Relaxed structures: P21/c TaON(111) on R-3m NaHoS2(10-14)

2 cells of TaON(111) on 3 of NaHoS2(10-14), with [10-1] along [20-2-1]; the film is strained by +3.3% and −2.0% in the plane and −0.3% along its normal. The learned potential PET-MAD placed the film on the substrate, for up to three pairs of terminations. DFT then relaxed up to 6 Å on each side of the interface, with the rest of the substrate held and the rest of the film rigid, and the same atoms of each slab alone.

The interface (21 Ho, 56 N, 21 Na, 56 O, 42 S and 56 Ta atoms), relaxed in r2SCAN+rVV10:
252
Lattice="0 7.9703 0 -11.7973 0 0 0 0 51.2" pbc="T T F"
S -9.828 6.377 6.822
S -5.896 6.377 6.822
S -1.964 6.377 6.822
Na -11.794 4.295 6.95
Na -7.862 4.295 6.95
Na -3.929 4.295 6.95
S -9.831 2.114 7.03
S -5.898 2.114 7.03
S -1.966 2.114 7.03
Ho -11.796 0.184 7.114
Ho -7.863 0.184 7.114
Ho -3.931 0.184 7.114
S -7.865 0.345 9.759
S -3.932 0.345 9.759
S 0 0.345 9.759
Ho -9.831 2.267 9.761
Ho -5.899 2.267 9.761
Ho -1.966 2.267 9.761
Na -9.832 6.213 9.75
Na -5.9 6.213 9.75
Na -1.968 6.213 9.75
S -7.866 4.143 9.851
S -3.934 4.143 9.851
S -0.001 4.143 9.851
S -9.831 2.31 12.525
S -5.899 2.31 12.525
S -1.966 2.31 12.525
Na -7.865 0.209 12.6
Na -3.932 0.209 12.6
Na 0 0.209 12.6
Ho -7.865 4.194 12.6
Ho -3.932 4.194 12.6
Ho 0 4.194 12.6
S -9.831 6.079 12.675
S -5.899 6.079 12.675
S -1.966 6.079 12.675
S -7.865 4.25 15.323
S -3.932 4.25 15.323
S 0 4.25 15.323
Na -9.831 2.15 15.399
Na -5.899 2.15 15.399
Na -1.966 2.15 15.399
Ho -9.831 6.135 15.399
Ho -5.899 6.135 15.399
Ho -1.966 6.135 15.399
S -7.865 0.049 15.474
S -3.932 0.049 15.474
S 0 0.049 15.474
S -9.831 6.191 18.122
S -5.899 6.191 18.122
S -1.966 6.191 18.122
Ho -7.865 0.105 18.198
Ho -3.932 0.105 18.198
Ho 0 0.105 18.198
Na -7.865 4.09 18.198
Na -3.932 4.09 18.198
Na 0 4.09 18.198
S -9.831 1.989 18.273
S -5.899 1.989 18.273
S -1.966 1.989 18.273
S -3.946 0.145 20.903
S -7.85 0.154 20.918
S -0.017 0.165 20.904
Ho -9.822 2.05 20.977
Ho -1.977 2.04 20.992
Na -9.841 6.028 21.043
Na -5.907 5.99 20.988
Na -1.958 6.031 21.015
Ho -5.915 2.049 21.063
S -3.931 3.939 21.137
S -0.028 3.915 21.085
S -7.856 3.927 21.2
S -9.846 2.011 23.62
Na -3.934 7.907 23.623
S -2.016 2.055 23.706
Na -7.84 7.904 23.745
Na -0.056 7.852 23.744
S -5.883 2.019 23.83
Ho -11.754 3.888 23.789
Ho -3.87 3.919 23.852
S -9.907 5.901 23.869
Ho -7.962 4.021 23.999
S -5.802 5.662 24.012
S -1.909 5.846 24.124
O -3.568 0.014 25.816
O -9.384 3.95 25.898
N -0.331 3.084 26.036
O -6.892 3.82 26.202
N -6.437 7.141 26.174
O -0.752 7.872 26.205
N -3.61 4.668 26.276
N -9.426 0.845 26.442
Ta -2.545 6.562 26.65
Ta -5.643 5.242 26.663
Ta -11.426 1.256 26.807
Ta -5.085 0.451 27.041
Ta -8.447 2.603 26.967
Ta -2.171 3.36 27.023
Ta -10.933 4.507 27.117
Ta -8.127 7.434 27.145
N -6.992 1.242 27.441
O -3.795 2.132 27.431
N -1.122 5.123 27.358
O -9.727 6.154 27.468
N -4.373 6.69 27.8
N -10.297 2.817 27.938
O -1.159 1.857 28.078
O -7.089 5.766 28.074
O -5.296 4.106 28.463
O -11.136 0.203 28.552
N -2.062 7.144 28.658
N -7.976 3.158 28.82
O -2.606 3.863 28.953
N -5.22 0.842 29.131
O -8.478 7.848 29.062
N -11.157 4.891 29.16
Ta -7.14 1.388 29.533
Ta -4.266 2.701 29.476
Ta -1.306 5.381 29.458
Ta -10.184 6.697 29.538
Ta -3.861 7.321 29.716
Ta -0.947 0.755 29.78
Ta -9.77 3.358 29.816
Ta -6.821 4.745 29.764
N -2.889 1.191 30.117
N -8.792 5.197 30.133
O -11.425 2.216 30.299
O -5.508 6.191 30.271
N -6.074 2.9 30.532
N -0.215 6.902 30.537
O -2.876 5.901 30.746
O -8.775 1.913 30.794
O -6.991 0.247 31.234
O -1.093 4.232 31.234
N -3.776 3.241 31.452
N -9.675 7.226 31.452
O -10.249 3.946 31.727
O -4.351 7.931 31.727
N -1.089 0.986 31.878
N -6.988 4.971 31.878
Ta -3.057 1.436 32.213
Ta -8.955 5.421 32.213
Ta -0.111 2.802 32.262
Ta -6.01 6.787 32.262
Ta -8.556 0.837 32.514
Ta -5.604 3.456 32.464
Ta -2.657 4.822 32.514
Ta -11.502 7.441 32.464
N -10.518 1.289 32.849
N -4.62 5.274 32.849
O -7.258 2.311 32.999
O -1.36 6.297 32.999
N -1.94 3.017 33.275
N -7.839 7.002 33.275
O -4.618 2.024 33.494
O -10.516 6.009 33.494
O -2.843 0.35 33.966
O -8.742 4.335 33.966
N -11.425 3.344 34.184
N -5.527 7.33 34.184
O -0.203 0.064 34.459
O -6.101 4.049 34.459
N -8.738 1.089 34.61
N -2.84 5.074 34.61
Ta -10.706 1.539 34.946
Ta -4.807 5.524 34.946
Ta -7.761 2.905 34.995
Ta -1.862 6.89 34.995
Ta -4.408 0.94 35.246
Ta -1.456 3.559 35.197
Ta -10.306 4.925 35.246
Ta -7.354 7.544 35.197
N -6.371 1.392 35.582
N -0.472 5.377 35.582
O -3.111 2.414 35.731
O -9.009 6.399 35.731
N -9.59 3.12 36.007
N -3.691 7.105 36.007
O -0.47 2.127 36.226
O -6.368 6.112 36.226
O -10.493 0.453 36.699
O -4.594 4.438 36.699
N -7.277 3.447 36.917
N -1.379 7.433 36.917
O -7.852 0.167 37.192
O -1.953 4.152 37.192
N -4.59 1.192 37.343
N -10.489 5.177 37.343
Ta -6.558 1.642 37.678
Ta -3.613 3.008 37.727
Ta -0.659 5.627 37.678
Ta -9.512 6.993 37.727
Ta -9.105 3.662 37.929
Ta -3.207 7.647 37.929
Ta -0.26 1.043 37.979
Ta -6.159 5.028 37.979
N -2.223 1.495 38.314
N -8.121 5.48 38.314
O -10.76 2.517 38.464
O -4.861 6.503 38.464
N -5.442 3.223 38.74
N -11.341 7.208 38.74
O -8.119 2.23 38.959
O -2.22 6.215 38.959
O -6.344 0.566 39.427
O -0.446 4.551 39.427
N -3.129 3.558 39.662
N -9.028 7.543 39.662
O -3.701 0.256 39.892
O -9.6 4.241 39.892
N -0.421 1.285 40.066
N -6.32 5.27 40.066
Ta -2.384 1.722 40.407
Ta -11.252 3.111 40.407
Ta -8.283 5.707 40.407
Ta -5.354 7.096 40.407
Ta -7.945 1.108 40.717
Ta -4.943 3.77 40.703
Ta -2.046 5.093 40.717
Ta -10.841 7.755 40.703
N -9.874 1.597 41.072
N -3.975 5.582 41.072
O -6.626 2.599 41.222
O -0.727 6.584 41.222
N -1.262 3.321 41.452
N -7.161 7.306 41.452
O -3.962 2.287 41.661
O -9.861 6.272 41.661
O -2.126 0.678 42.087
O -8.025 4.663 42.087
N -10.741 3.691 42.293
N -4.842 7.676 42.293
O -11.281 0.277 42.78
N -8.103 1.305 42.848
O -5.383 4.262 42.78
N -2.204 5.29 42.848
Ta -10.033 2.074 43.159
Ta -6.995 3.014 43.169
Ta -4.134 6.059 43.159
Ta -1.096 6.999 43.169
Ta -3.611 1.27 43.398
Ta -0.765 3.805 43.368
Ta -9.509 5.255 43.398
Ta -6.664 7.79 43.368
N -5.674 1.602 43.902
N -11.572 5.587 43.902
O -2.468 2.658 43.975
O -8.367 6.644 43.975
N -8.772 3.483 44.096
N -2.873 7.468 44.096
O -11.55 2.453 44.341
O -5.652 6.438 44.341

The strained slab of P21/c TaON(111) alone (56 N, 56 O and 56 Ta atoms), relaxed in r2SCAN+rVV10:
168
Lattice="0 7.9703 0 -11.7973 0 0 0 0 32" pbc="T T F"
O -3.586 0.015 6.744
O -9.485 4 6.743
N -0.475 2.989 6.983
N -6.374 6.974 6.983
O -6.762 3.808 7.141
O -0.863 7.793 7.141
N -9.458 0.877 7.209
N -3.559 4.862 7.209
Ta -11.514 1.205 7.702
Ta -8.473 2.658 7.73
Ta -5.616 5.191 7.702
Ta -2.575 6.643 7.73
Ta -5.092 0.415 7.942
Ta -2.228 3.44 7.939
Ta -10.991 4.399 7.941
Ta -8.127 7.425 7.939
N -7.026 1.18 8.258
O -3.837 2.187 8.32
N -1.128 5.165 8.258
O -9.735 6.173 8.32
N -10.294 2.774 8.796
N -4.395 6.76 8.796
O -1.189 1.82 9.019
O -7.088 5.806 9.02
O -11.161 0.185 9.44
O -5.262 4.17 9.44
N -7.977 3.153 9.644
N -2.078 7.137 9.644
O -2.607 3.867 9.884
O -8.506 7.852 9.884
N -5.255 0.879 10.027
N -11.154 4.865 10.027
Ta -7.182 1.378 10.382
Ta -4.282 2.691 10.401
Ta -1.283 5.363 10.382
Ta -10.181 6.676 10.401
Ta -0.949 0.759 10.692
Ta -9.778 3.351 10.684
Ta -6.848 4.745 10.692
Ta -3.88 7.336 10.684
N -2.909 1.197 11.033
N -8.808 5.182 11.033
O -11.426 2.215 11.2
O -5.527 6.2 11.2
N -6.103 2.903 11.434
N -0.205 6.888 11.434
O -8.785 1.914 11.67
O -2.886 5.899 11.67
O -7.007 0.249 12.137
O -1.108 4.234 12.137
N -3.791 3.243 12.355
N -9.69 7.228 12.355
O -10.265 3.948 12.63
O -4.366 7.933 12.63
N -1.105 0.987 12.781
N -7.003 4.972 12.781
Ta -3.072 1.438 13.116
Ta -8.971 5.423 13.116
Ta -0.127 2.803 13.165
Ta -6.026 6.788 13.165
Ta -8.571 0.839 13.417
Ta -5.619 3.458 13.367
Ta -2.673 4.824 13.417
Ta -11.518 7.443 13.367
N -10.534 1.291 13.752
N -4.635 5.276 13.752
O -7.274 2.313 13.902
O -1.375 6.298 13.902
N -1.956 3.018 14.178
N -7.855 7.003 14.178
O -4.633 2.026 14.397
O -10.532 6.011 14.397
O -2.859 0.352 14.869
O -8.758 4.337 14.869
N -11.441 3.346 15.088
N -5.542 7.331 15.088
O -0.218 0.065 15.363
O -6.117 4.051 15.363
N -8.754 1.09 15.513
N -2.855 5.075 15.513
Ta -10.722 1.541 15.849
Ta -4.823 5.526 15.849
Ta -7.776 2.906 15.898
Ta -1.878 6.891 15.898
Ta -4.423 0.942 16.149
Ta -1.471 3.561 16.1
Ta -10.322 4.927 16.149
Ta -7.37 7.546 16.1
N -6.386 1.394 16.485
N -0.487 5.379 16.485
O -3.126 2.416 16.634
O -9.025 6.401 16.634
N -9.605 3.121 16.91
N -3.707 7.106 16.91
O -0.485 2.129 17.129
O -6.384 6.114 17.129
O -10.508 0.455 17.602
O -4.61 4.44 17.602
N -7.293 3.449 17.82
N -1.394 7.434 17.82
O -7.868 0.168 18.095
O -1.969 4.154 18.095
N -4.606 1.193 18.246
N -10.505 5.178 18.246
Ta -6.574 1.644 18.581
Ta -3.628 3.009 18.63
Ta -0.675 5.629 18.581
Ta -9.527 6.994 18.63
Ta -9.121 3.663 18.832
Ta -3.222 7.649 18.832
Ta -0.276 1.044 18.882
Ta -6.174 5.03 18.882
N -2.238 1.497 19.218
N -8.137 5.482 19.218
O -10.776 2.519 19.367
O -4.877 6.504 19.367
N -5.458 3.224 19.643
N -11.356 7.209 19.643
O -8.135 2.232 19.862
O -2.236 6.217 19.862
O -6.36 0.567 20.33
O -0.461 4.553 20.33
N -3.145 3.56 20.565
N -9.043 7.545 20.565
O -3.717 0.258 20.795
O -9.616 4.243 20.795
N -0.437 1.286 20.97
N -6.335 5.272 20.97
Ta -2.4 1.724 21.31
Ta -11.268 3.112 21.31
Ta -8.298 5.709 21.31
Ta -5.369 7.097 21.31
Ta -7.96 1.109 21.62
Ta -4.958 3.771 21.606
Ta -2.062 5.095 21.62
Ta -10.857 7.756 21.606
N -9.889 1.598 21.975
N -3.991 5.583 21.975
O -6.641 2.601 22.125
O -0.743 6.586 22.125
N -1.278 3.322 22.355
N -7.176 7.308 22.355
O -3.978 2.288 22.564
O -9.876 6.274 22.564
O -2.142 0.679 22.99
O -8.04 4.664 22.99
N -10.756 3.693 23.196
N -4.857 7.678 23.196
O -11.297 0.279 23.683
O -5.398 4.264 23.683
N -8.118 1.307 23.751
N -2.22 5.292 23.751
Ta -10.048 2.075 24.062
Ta -7.01 3.015 24.073
Ta -4.15 6.061 24.062
Ta -1.111 7.001 24.073
Ta -3.626 1.272 24.301
Ta -0.781 3.806 24.271
Ta -9.525 5.257 24.301
Ta -6.679 7.792 24.271
N -5.689 1.603 24.805
N -11.588 5.588 24.805
O -2.483 2.66 24.878
O -8.382 6.645 24.878
N -8.788 3.485 25
N -2.889 7.47 25
O -11.566 2.455 25.244
O -5.667 6.44 25.244
